Relaxed crystal structures

TlHgF3 (R3m), relaxed in r2SCAN:
{"group": "R3m", "cell": {"a": 6.451, "c": 7.687}, "sites": [["Tl", "3a", 0, 0, 0], ["Hg", "3a", 0, 0, 0.4731], ["F", "9b", 0.1511, 0.8489, 0.2629]]}

TlF3 (Fd-3m), relaxed in r2SCAN:
{"group": "Fd-3m", "origin": 2, "cell": {"a": 11.579}, "sites": [["Tl", "16c", 0, 0, 0], ["F", "48f", 0.311, 0.125, 0.125]]}

TlF3 (Pm-3m), relaxed in r2SCAN:
{"group": "Pm-3m", "cell": {"a": 4.309}, "sites": [["Tl", "1a", 0, 0, 0], ["F", "3d", 0.5, 0, 0]]}

Tl2HgF6 (F-43m), relaxed in r2SCAN:
{"group": "F-43m", "cell": {"a": 8.868}, "sites": [["Tl", "4a", 0, 0, 0], ["Hg", "4b", 0.5, 0.5, 0.5], ["Tl", "4c", 0.25, 0.25, 0.25], ["F", "24f", 0.2438, 0, 0]]}

Tl2HgF6 (P4/nmm), relaxed in r2SCAN:
{"group": "P4/nmm", "origin": 2, "cell": {"a": 6.267, "c": 8.961}, "sites": [["Hg", "2a", 0.75, 0.25, 0], ["Tl", "2b", 0.75, 0.25, 0.5], ["Tl", "2c", 0.25, 0.25, 0.2074], ["F", "4d", 0, 0, 0], ["F", "4e", 0, 0, 0.5], ["F", "4f", 0.75, 0.25, 0.266]]}

Tl2HgF6 (P4mm), relaxed in r2SCAN:
{"group": "P4mm", "cell": {"a": 4.404, "c": 9.051}, "sites": [["Tl", "1b", 0.5, 0.5, 0.025], ["Hg", "1a", 0, 0, 0.2661], ["Tl", "1a", 0, 0, 0.7486], ["F", "1a", 0, 0, 0.983], ["F", "1a", 0, 0, 0.5187], ["F", "2c", 0.5, 0, 0.2142], ["F", "2c", 0.5, 0, 0.7695]]}

Tl2HgF6 (Cmmm), relaxed in r2SCAN:
{"group": "Cmmm", "cell": {"a": 8.97, "b": 17.77, "c": 4.401}, "sites": [["Tl", "4f", 0.25, 0.25, 0.5], ["Hg", "4i", 0, 0.1215, 0], ["Tl", "4i", 0, 0.3778, 0], ["F", "2a", 0, 0, 0], ["F", "2b", 0.5, 0, 0], ["F", "4i", 0, 0.254, 0], ["F", "8p", 0.2656, 0.1373, 0], ["F", "4j", 0, 0.1496, 0.5], ["F", "4j", 0, 0.3683, 0.5]]}

Tl2HgF6 (R-3m), relaxed in r2SCAN:
{"group": "R-3m", "cell": {"a": 6.215, "c": 31.34}, "sites": [["Tl", "3a", 0, 0, 0], ["Tl", "3b", 0, 0, 0.5], ["Hg", "6c", 0, 0, 0.1245], ["Tl", "6c", 0, 0, 0.3745], ["F", "9e", 0.5, 0, 0], ["F", "9d", 0.5, 0, 0.5], ["F", "18h", 0.1639, 0.8361, 0.0763]]}
